Relaxed surfaces of Ba5Ta4O15 (P-3m1)

Miller indices refer to the conventional cell with roughly a = 5.8 Å, c = 11.8 Å. A slab's termination, or an adsorbate's site, needn't be the most stable one. Unless it was free, the lattice is the bulk crystal's, which may come from another functional.

A (11-21) slab (20 Ba, 60 O and 16 Ta atoms), relaxed in r2SCAN with the first 42 atoms held:
96
Lattice="10.0454 0 0 5.0227 12.1997 0 0 0 29.1839" pbc="T T F"
Ta 5.023 5.831 12.3
O 5.871 11.987 12.293
O 10.894 11.977 12.332
Ba 11.72 7.009 12.588
O 6.72 7.248 12.646
O 4.203 2.036 12.834
O 9.225 2.022 12.891
Ta 8.371 8.248 12.891
Ba 5.023 9.443 13.184
O 10.045 9.443 13.184
O 10.866 4.649 13.534
O 5.843 4.663 13.477
Ta 11.72 10.637 13.476
O 13.371 11.638 13.721
Ba 8.371 11.876 13.779
O 9.197 6.908 14.036
Ta 10.045 0.854 14.067
O 4.174 6.898 14.074
O 1.64 1.684 14.27
Ba 6.697 2.215 14.4
O 7.534 9.098 14.592
O 12.557 9.098 14.592
Ba 3.348 3.781 14.784
O 8.405 4.312 14.913
Ta 10.045 5.142 15.117
O 5.871 11.288 15.148
O 10.894 11.298 15.11
Ba 6.697 6.32 15.405
O 11.743 6.558 15.463
O 4.203 1.333 15.707
O 9.225 1.347 15.65
Ta 3.348 7.558 15.708
O 5.023 8.753 16
Ba 10.045 8.753 16
O 10.866 3.974 16.293
Ta 6.697 9.948 16.293
O 5.843 3.96 16.35
O 8.348 10.948 16.537
Ba 13.394 11.186 16.596
Ta 5.023 0.165 16.884
O 4.174 6.218 16.852
O 9.197 6.209 16.891
O 11.838 5.584 8.126
O 9.123 6.835 8.422
O 4.37 7.744 8.803
Ba 4.093 4.908 8.917
Ta 10.685 6.408 9.249
O 7.551 10.31 9.216
Ba 7.013 7.828 9.533
O 0.877 0.609 9.758
O 11.761 7.998 9.79
O 3.939 2.64 10.064
Ta 3.592 8.697 10.146
O 4.89 10.104 10.32
Ba 9.945 10 10.429
Ta 6.758 11.385 10.519
O 10.486 5.104 10.581
O 5.937 5.491 10.7
O 3.507 0.04 10.917
Ba 8.514 0.273 10.989
O 6.623 2.073 10.999
Ta 4.852 1.522 11.214
O 9.209 7.573 11.293
Ba 1.645 2.851 11.51
O 4.142 7.581 11.489
O 12.508 9.83 11.689
O 7.559 9.769 11.876
Ba 8.304 4.636 11.994
O 3.406 4.985 11.972
Ba 1.753 1.366 17.121
O 6.641 1.024 17.206
O 12.563 8.457 17.287
O 7.446 8.45 17.507
Ba 8.467 3.055 17.656
O 10.828 10.607 17.76
O 5.856 10.676 17.845
Ta 5.302 4.517 18.032
O 3.559 4.049 18.411
Ba 11.769 5.845 18.429
O 4.074 0.572 18.465
O 6.531 6.1 18.46
Ta 8.44 6.804 18.463
O 9.771 1.011 18.681
Ba 4.8 8.309 18.8
O 9.79 8.184 18.878
O 6.253 3.359 19.099
Ta 11.506 9.413 19.234
O 13.246 10.535 19.225
O 9.156 5.462 19.441
Ba 8.156 10.514 19.433
O 12.451 7.947 19.91
Ta 14.493 11.848 19.939
Ba 6.086 0.986 20.199
O 10.657 10.4 20.512
O 5.939 11.075 20.68
O 8.402 0.484 21.133

A (11-21) slab (30 Ba, 90 O and 24 Ta atoms), relaxed in r2SCAN with the first 42 atoms held:
144
Lattice="10.0454 0 0 5.0227 12.1997 0 0 0 34.8174" pbc="T T F"
Ta 10.045 5.142 15.117
O 5.871 11.288 15.148
O 10.894 11.298 15.11
Ba 6.697 6.32 15.405
O 11.743 6.558 15.463
O 4.203 1.333 15.707
O 9.225 1.347 15.65
Ta 3.348 7.558 15.708
O 5.023 8.753 16
Ba 10.045 8.753 16
O 10.866 3.974 16.293
Ta 6.697 9.948 16.293
O 5.843 3.96 16.35
O 8.348 10.948 16.537
Ba 13.394 11.186 16.596
Ta 5.023 0.165 16.884
O 4.174 6.218 16.852
O 9.197 6.209 16.891
O 6.663 0.995 17.087
Ba 1.674 1.525 17.217
O 7.534 8.409 17.409
O 12.557 8.409 17.409
Ba 8.371 3.092 17.6
O 3.382 3.622 17.73
Ta 5.023 4.453 17.933
O 5.871 10.608 17.927
O 10.894 10.599 17.965
Ba 11.72 5.631 18.222
O 6.72 5.869 18.28
O 9.225 0.643 18.524
O 4.203 0.657 18.467
Ta 8.371 6.869 18.525
Ba 5.023 8.064 18.817
O 10.045 8.064 18.817
O 5.843 3.285 19.11
Ta 11.72 9.259 19.109
O 10.866 3.271 19.167
O 13.371 10.259 19.354
Ba 8.371 10.497 19.412
O 4.174 5.52 19.708
O 9.197 5.529 19.669
Ta 5.023 11.675 19.701
O 11.879 5.602 8.115
O 9.187 6.943 8.39
O 4.378 7.775 8.87
Ba 4.107 4.897 9.016
Ta 10.726 6.434 9.227
O 7.533 10.367 9.285
Ba 7.023 7.845 9.439
O 11.771 8.003 9.847
O 0.845 0.652 9.879
O 3.934 2.587 10.064
Ta 3.602 8.724 10.218
Ba 9.913 10.017 10.433
O 4.888 10.15 10.38
O 10.466 5.151 10.565
Ta 6.723 11.41 10.6
O 6.011 5.604 10.693
Ba 8.467 0.306 10.98
O 6.613 2.117 11.016
O 3.432 0.07 11.053
Ta 4.856 1.55 11.284
O 9.125 7.601 11.311
Ba 1.67 2.921 11.53
O 4.163 7.665 11.589
O 12.474 9.877 11.678
O 3.45 5.071 11.797
Ba 8.279 4.548 12.003
O 7.519 9.766 11.953
Ta 5.066 5.861 12.298
O 10.849 11.986 12.28
O 5.836 11.929 12.438
Ba 11.647 6.995 12.623
O 9.227 2.032 12.788
O 6.691 7.214 12.789
O 4.263 2.195 12.875
Ta 8.322 8.245 12.902
O 10.056 9.436 13.195
Ba 5.069 9.511 13.263
O 5.858 4.588 13.384
Ta 11.7 10.637 13.431
O 10.917 4.657 13.541
O 13.325 11.685 13.699
Ba 8.341 11.84 13.803
Ta 10.062 0.869 14.025
O 4.159 6.763 14.115
O 9.22 6.881 14.076
O 1.635 1.728 14.246
Ba 6.706 2.161 14.451
O 12.58 9.082 14.526
O 7.541 9.082 14.678
Ba 3.338 3.824 14.833
O 8.414 4.29 14.877
O 1.63 0.339 19.943
Ba 6.7 0.819 20.062
O 7.536 7.701 20.21
O 12.524 7.742 20.175
Ba 3.399 2.451 20.407
O 8.443 2.92 20.631
O 5.862 9.943 20.703
O 10.904 10.025 20.725
Ta 10.091 3.767 20.772
Ba 6.634 4.987 20.997
O 11.718 5.17 21.101
O 14.22 12.144 21.297
O 4.241 0.01 21.444
Ta 3.321 6.193 21.399
O 4.996 7.417 21.591
Ba 10.042 7.429 21.569
Ta 6.657 8.583 21.918
O 10.925 2.674 22.068
O 8.293 9.638 22.108
O 5.82 2.609 22.175
Ba 13.354 9.774 22.173
O 9.091 4.961 22.349
O 4.181 4.934 22.554
Ta 10.042 10.934 22.599
Ba 6.771 12.143 22.72
O 12.536 7.122 22.91
O 11.656 11.759 23.027
O 7.422 7.13 23.114
Ba 8.502 1.657 23.285
O 10.745 9.164 23.374
O 5.814 9.348 23.426
Ta 5.418 3.201 23.877
Ta 8.463 5.445 24.016
Ba 11.804 4.443 24.121
O 6.552 4.828 24.224
O 9.067 11.331 24.171
O 3.702 2.886 24.44
O 14.852 11.849 24.399
O 9.781 6.787 24.514
Ba 4.798 6.978 24.508
O 13.181 9.195 24.811
O 6.399 2.022 24.881
O 9.202 4.02 24.857
Ta 11.483 8.041 24.87
Ba 8.122 9.105 25.092
O 12.449 6.6 25.554
Ta 4.412 10.446 25.576
Ba 11.108 11.838 25.862
O 10.624 9.015 26.145
O 5.835 9.497 26.269
O 13.415 11.245 26.811

A (10-10) slab (15 Ba, 45 O and 12 Ta atoms), relaxed in r2SCAN:
72
Lattice="5.7997 0 0 0 11.8501 0 0 0 30.8681" pbc="T T F"
O 5.756 0.097 7.555
O 2.866 4.559 8.55
Ba 5.76 9.411 8.699
Ba 5.753 5.22 8.793
Ta 5.765 1.156 9.002
O 2.853 9.66 9.073
O 1.494 2.146 9.385
O 4.247 2.159 9.395
O 1.346 7.288 9.487
O 4.371 7.292 9.485
Ta 2.859 3.688 10.122
Ta 2.858 8.097 10.211
O 5.763 11.755 10.399
Ba 2.862 11.707 10.54
O 1.404 4.496 10.978
O 4.303 4.503 10.991
O 1.337 9.525 11.365
O 4.385 9.525 11.362
Ba 5.76 6.799 12.014
O 2.858 7.28 11.964
O 2.858 2.223 12.092
Ba 5.758 2.566 12.122
Ta 5.76 10.52 12.219
O 1.402 11.834 12.934
O 4.319 11.835 12.931
Ba 2.86 5.156 13.642
O 5.763 4.608 13.723
Ba 2.86 9.258 13.748
Ta 2.859 1.252 13.755
O 5.759 9.554 13.857
O 1.422 2.292 14.553
O 4.297 2.293 14.551
O 1.376 7.24 14.644
O 4.342 7.24 14.648
O 2.861 0 15.434
Ba 5.759 0 15.434
Ta 5.76 3.769 15.391
Ta 5.76 8.081 15.478
O 1.376 4.61 16.224
O 4.342 4.61 16.22
O 1.422 9.559 16.315
O 4.297 9.557 16.317
O 5.759 2.296 17.011
Ba 2.86 2.592 17.12
O 5.763 7.242 17.146
Ta 2.859 10.598 17.113
Ba 2.86 6.694 17.226
O 1.402 0.016 17.935
O 4.319 0.015 17.937
Ta 5.76 1.33 18.649
Ba 5.758 9.284 18.746
O 2.858 9.628 18.776
O 2.858 4.57 18.904
Ba 5.76 5.051 18.854
O 1.337 2.325 19.504
O 4.385 2.325 19.506
O 4.303 7.347 19.877
O 1.404 7.354 19.89
Ba 2.862 0.143 20.328
O 5.763 0.095 20.469
Ta 2.858 3.753 20.657
Ta 2.859 8.162 20.746
O 1.346 4.562 21.381
O 4.371 4.558 21.383
O 1.494 9.704 21.483
O 4.247 9.691 21.473
O 2.853 2.19 21.795
Ta 5.765 10.694 21.866
Ba 5.753 6.63 22.075
Ba 5.76 2.439 22.169
O 2.866 7.291 22.318
O 5.756 11.753 23.313

A (01-12) slab (15 Ba, 45 O and 12 Ta atoms), relaxed in r2SCAN:
72
Lattice="5.7997 0 0 0 15.535 0 0 0 27.294" pbc="T T F"
O 2.957 1.632 7.533
O 1.349 14.517 8.008
O 4.505 14.496 8.047
Ta 2.933 15.485 8.192
O 1.512 11.716 8.306
O 4.431 11.681 8.265
Ta 0.055 12.809 8.444
Ba 2.964 9.663 8.917
O 0.029 8.683 9.371
Ba 0.04 6.11 9.622
O 2.937 5.943 9.7
Ba 2.941 3.215 9.76
O 2.922 0.4 10.022
O 0.036 3.359 9.983
O 0.042 13.148 10.248
Ba 0.033 0.309 10.255
Ba 2.947 12.732 10.575
Ta 0.044 9.267 11.148
O 1.481 10.447 11.131
O 4.407 10.454 11.134
O 1.482 7.615 11.514
O 4.388 7.617 11.515
Ta 2.938 6.323 11.571
O 1.479 4.853 11.821
O 4.392 4.854 11.823
Ta 0.038 3.396 11.908
O 1.494 2.046 11.966
O 4.377 2.045 11.964
O 1.51 14.796 12.188
O 4.355 14.792 12.18
Ta 2.934 0.45 12.312
Ba 0.039 12.526 12.882
Ba 2.941 9.445 13.229
O 2.936 12.166 13.176
O 0.038 9.368 13.358
Ba 0.038 6.496 13.647
O 2.935 6.496 13.647
O 0.038 3.623 13.936
O 2.936 0.826 14.118
Ba 2.941 3.547 14.065
Ba 0.039 0.465 14.412
Ta 2.934 12.541 14.982
O 1.51 13.731 15.106
O 4.355 13.734 15.114
O 1.494 10.946 15.328
O 4.377 10.946 15.33
Ta 0.038 9.596 15.386
O 1.479 8.138 15.473
O 4.392 8.137 15.471
Ta 2.938 6.668 15.723
O 1.482 5.377 15.78
O 4.388 5.374 15.779
Ta 0.044 3.725 16.146
O 1.481 2.544 16.163
O 4.407 2.538 16.16
Ba 2.947 0.259 16.719
Ba 0.033 12.682 17.039
O 0.042 15.379 17.046
O 0.036 9.632 17.311
O 2.922 12.591 17.272
Ba 2.941 9.776 17.534
O 2.937 7.048 17.594
Ba 0.04 6.881 17.672
O 0.029 4.309 17.923
Ba 2.964 3.328 18.377
Ta 0.055 0.182 18.85
O 1.512 1.275 18.988
O 4.431 1.31 19.029
Ta 2.933 13.041 19.102
O 4.505 14.031 19.247
O 1.349 14.009 19.286
O 2.957 11.359 19.761

A (01-11) slab (30 Ba, 90 O and 24 Ta atoms), relaxed in r2SCAN:
144
Lattice="5.7997 0 0 0 25.7412 0 0 0 29.6734" pbc="T T F"
Ba 0 0.014 8.046
O 2.9 0.19 8.071
O 0 2.63 8.568
Ba 2.9 2.796 8.599
Ba 0 15.732 8.63
O 2.9 15.889 8.683
O 1.477 8.518 8.935
O 4.323 8.518 8.935
Ba 0 6.407 8.985
O 1.433 21.225 8.982
O 4.367 21.225 8.982
O 2.9 5.347 9.088
Ba 2.9 19.076 9.089
O 0 18.143 9.193
Ta 2.9 9.541 9.453
Ta 0 22.23 9.485
O 1.381 23.988 9.503
O 4.418 23.988 9.503
O 1.437 11.208 9.666
O 4.363 11.208 9.666
Ta 2.9 25.151 9.817
Ta 0 12.345 10.131
O 1.369 13.907 10.136
O 4.431 13.907 10.136
O 1.422 0.943 10.255
O 4.378 0.943 10.255
Ta 2.9 15.284 10.43
Ta 0 2.405 10.471
O 1.456 3.664 10.821
O 4.344 3.664 10.821
Ta 2.9 5.344 10.949
O 1.451 16.513 10.967
O 4.349 16.513 10.967
Ta 0 18.17 11.071
O 1.467 6.473 11.313
O 4.332 6.473 11.313
O 2.9 9.284 11.264
O 0 22.074 11.303
Ba 0 8.914 11.411
O 1.428 19.307 11.41
O 4.372 19.307 11.41
Ba 2.9 21.692 11.489
O 2.9 24.888 11.825
Ba 2.9 11.916 12.049
O 0 12.113 11.961
Ba 0 24.751 11.962
Ba 2.9 1.919 12.492
O 0 1.985 12.551
O 2.9 14.715 12.597
Ba 0 14.853 12.604
Ba 0 4.914 12.986
O 2.9 4.727 13.125
Ba 2.9 17.755 13.088
O 0 17.596 13.22
Ba 2.9 7.956 13.586
O 1.417 10.326 13.608
O 4.382 10.326 13.608
O 1.475 23.157 13.576
O 4.324 23.157 13.576
O 0 7.54 13.729
Ba 0 20.792 13.674
O 2.9 20.315 13.862
Ta 2.9 24.277 13.949
Ta 0 11.412 14.114
O 1.425 0.209 14.166
O 4.375 0.209 14.166
O 1.454 13.046 14.298
O 4.346 13.046 14.298
Ta 0 1.482 14.51
Ta 2.9 14.352 14.597
O 1.457 2.951 14.815
O 4.343 2.951 14.815
O 1.457 15.8 14.858
O 4.343 15.8 14.858
Ta 2.9 4.399 15.076
Ta 0 17.269 15.163
O 1.454 5.705 15.375
O 4.346 5.705 15.375
O 1.425 18.541 15.507
O 4.375 18.541 15.507
Ta 0 7.339 15.559
Ta 2.9 20.215 15.724
O 2.9 24.177 15.811
O 0 11.211 15.945
Ba 0 23.7 15.999
O 1.417 8.425 16.065
O 4.382 8.425 16.065
Ba 2.9 10.795 16.087
O 1.475 21.335 16.098
O 4.324 21.335 16.098
O 0 1.154 16.454
O 2.9 14.024 16.549
Ba 2.9 0.996 16.585
Ba 0 13.837 16.687
Ba 0 3.897 17.07
O 2.9 4.036 17.076
O 0 16.766 17.123
Ba 2.9 16.832 17.182
Ba 2.9 6.835 17.624
O 0 6.638 17.712
Ba 0 19.741 17.712
O 2.9 19.604 17.849
Ba 2.9 22.8 18.185
Ba 0 9.837 18.262
O 1.428 25.185 18.263
O 4.372 25.185 18.263
O 2.9 9.466 18.409
O 1.467 12.278 18.361
O 4.332 12.278 18.361
O 0 22.418 18.37
Ta 0 0.581 18.603
O 1.451 2.238 18.707
O 4.349 2.238 18.707
Ta 2.9 13.407 18.724
O 1.456 15.087 18.853
O 4.344 15.087 18.853
Ta 2.9 3.467 19.243
Ta 0 16.346 19.203
O 1.422 17.808 19.419
O 4.378 17.808 19.419
O 1.369 4.844 19.537
O 4.431 4.844 19.537
Ta 0 6.406 19.543
Ta 2.9 19.341 19.857
O 1.437 7.543 20.008
O 4.363 7.543 20.008
Ta 2.9 9.21 20.22
O 1.381 20.504 20.17
O 4.418 20.504 20.17
Ta 0 22.262 20.188
O 0 0.608 20.48
O 2.9 13.404 20.585
Ba 2.9 25.416 20.584
O 1.477 10.233 20.738
O 4.323 10.233 20.738
Ba 0 12.344 20.688
O 1.433 23.267 20.691
O 4.367 23.267 20.691
O 2.9 2.862 20.99
Ba 0 3.019 21.044
Ba 2.9 15.955 21.074
O 0 16.121 21.106
O 2.9 18.56 21.603
Ba 0 18.737 21.627

A (10-13) slab (20 Ba, 60 O and 16 Ta atoms), relaxed in r2SCAN with the first 38 atoms held:
96
Lattice="5.7997 0 0 2.8999 19.1696 0 0 0 28.2196" pbc="T T F"
O 2.9 0.168 12.033
O 5.8 15.284 12.278
Ba 5.8 0.532 12.441
Ta 5.8 17.52 12.375
Ta 5.8 13.35 12.489
Ba 2.9 15.454 12.456
Ta 5.8 9.197 12.625
Ba 2.9 11.273 12.557
O 5.8 11.273 12.557
Ba 2.9 2.845 12.674
Ta 5.8 5.027 12.74
Ba 2.9 7.093 12.658
O 5.8 7.262 12.837
O 5.8 3.209 13.082
O 4.379 17.403 13.554
O 7.22 17.403 13.554
O 4.37 13.337 13.809
O 7.23 13.337 13.809
O 1.45 9.299 14.11
O 4.35 9.299 14.11
O 1.47 5.261 14.411
O 4.33 5.261 14.411
O 1.479 1.195 14.666
O 4.32 1.195 14.666
O 2.9 15.39 15.138
O 2.9 11.336 15.383
Ta 2.9 13.572 15.48
Ba 5.8 15.754 15.546
Ta 2.9 9.402 15.594
Ba 5.8 11.506 15.561
Ta 2.9 5.249 15.73
O 2.9 7.325 15.662
Ba 5.8 7.325 15.662
Ta 2.9 1.079 15.845
Ba 5.8 3.145 15.763
Ba 2.9 18.067 15.779
O 2.9 3.314 15.942
O 5.8 18.431 16.187
O 0.755 3.335 8.071
O 7.314 17.294 8.178
O 7.312 13.144 8.335
O 4.333 13.166 8.341
O 1.445 9.009 8.471
O 4.364 9.014 8.47
O 0.302 0.151 8.894
Ba 5.814 11.119 9.063
Ta 5.992 2.054 9.231
Ba 5.84 14.987 9.237
Ba 3.012 0.073 9.272
Ba 2.812 4.586 9.444
Ta 2.921 13.047 9.497
Ta 2.812 17.194 9.471
Ta 2.905 9.035 9.562
O 2.947 15.327 9.577
Ba 5.794 7.255 9.694
O 2.912 11.121 9.809
O 4.288 2.35 9.894
O 2.91 7.129 9.9
O 4.6 17.369 10.473
O 1.404 2.195 10.58
O 7.495 17.536 10.895
O 4.354 13.266 11.094
O 7.257 13.296 11.081
O 1.415 9.115 11.301
O 4.385 9.113 11.303
O 1.406 5.103 11.516
O 4.381 5.071 11.532
O 4.306 13.496 16.703
O 7.281 13.528 16.688
O 1.485 9.486 16.916
O 4.314 9.483 16.918
O 1.454 5.333 17.126
O 4.357 5.303 17.139
O 4.595 1.063 17.324
O 4.304 16.404 17.64
O 1.7 1.23 17.747
O 5.809 11.47 18.32
O 7.188 16.249 18.326
O 5.811 7.478 18.41
Ba 2.894 11.344 18.525
O 5.847 3.272 18.642
Ta 5.712 1.405 18.749
Ta 5.821 5.552 18.723
Ta 5.804 9.564 18.657
Ba 5.711 14.013 18.776
Ba 5.912 18.526 18.948
Ba 2.94 3.612 18.982
Ta 3.092 16.545 18.988
Ba 2.914 7.48 19.156
O 3.202 18.447 19.326
O 1.464 9.585 19.75
O 4.345 9.589 19.749
O 1.433 5.433 19.879
O 4.413 5.454 19.885
O 4.415 1.305 20.041
O 3.655 15.264 20.149

A (01-11) slab (15 Ba, 45 O and 12 Ta atoms), relaxed in r2SCAN with the first 24 atoms held:
72
Lattice="5.7997 0 0 -2.8999 12.8706 0 0 0 29.1094" pbc="T T F"
O 0 1.96 12.524
Ba 2.9 1.96 12.524
Ba 0 4.92 13.088
O 2.9 4.703 13.205
Ba 2.9 7.98 13.61
O -1.421 10.301 13.554
O 1.421 10.301 13.554
O 0 7.49 13.854
Ta 0 11.408 13.975
O 1.43 0.211 14.188
O 4.37 0.211 14.188
Ta 0 1.481 14.546
O 1.45 2.94 14.837
O 4.35 2.94 14.837
Ta 2.9 4.399 15.127
O 1.47 5.67 15.486
O 4.33 5.67 15.486
Ta 0 7.343 15.698
O 0 11.261 15.819
O -1.421 8.45 16.12
O 1.421 8.45 16.12
Ba 2.9 10.771 16.063
O 0 1.177 16.468
Ba 2.9 0.961 16.585
Ba 0 0.085 8.046
O 2.9 0.244 8.063
O 0 2.712 8.595
Ba 2.9 2.834 8.63
O -1.465 8.421 8.957
O 1.465 8.421 8.957
Ba 0 6.305 9.073
O 2.9 5.384 9.159
Ta 2.9 9.427 9.462
O -1.522 11.17 9.488
O 1.522 11.17 9.488
Ta 0 12.33 9.813
O 1.427 0.99 10.244
O 4.373 0.99 10.244
Ta 0 2.439 10.505
O 1.455 3.7 10.869
O 4.344 3.7 10.869
Ta 2.9 5.354 11.017
O 2.9 9.255 11.277
O 1.471 6.48 11.409
O 4.329 6.48 11.409
Ba 0 8.894 11.467
O 0 12.042 11.811
Ba 2.9 11.926 11.969
Ba 0 3.876 17.131
O 2.9 3.971 17.14
Ba 2.9 6.815 17.705
O 0 6.641 17.775
Ba 0 9.907 18.266
O -1.475 12.287 18.28
O 1.475 12.287 18.28
O 2.9 9.461 18.419
Ta 0 0.557 18.65
O 1.441 2.205 18.761
O 4.359 2.205 18.761
Ta 2.9 3.442 19.276
O 1.371 4.835 19.579
O 4.429 4.835 19.579
Ta 0 6.411 19.612
O -1.434 7.551 20.063
O 1.434 7.551 20.063
Ta 2.9 9.254 20.235
O 0 0.548 20.521
Ba 0 12.463 20.637
O -1.476 10.294 20.709
O 1.476 10.294 20.709
O 2.9 2.837 21.026
Ba 0 2.988 21.079
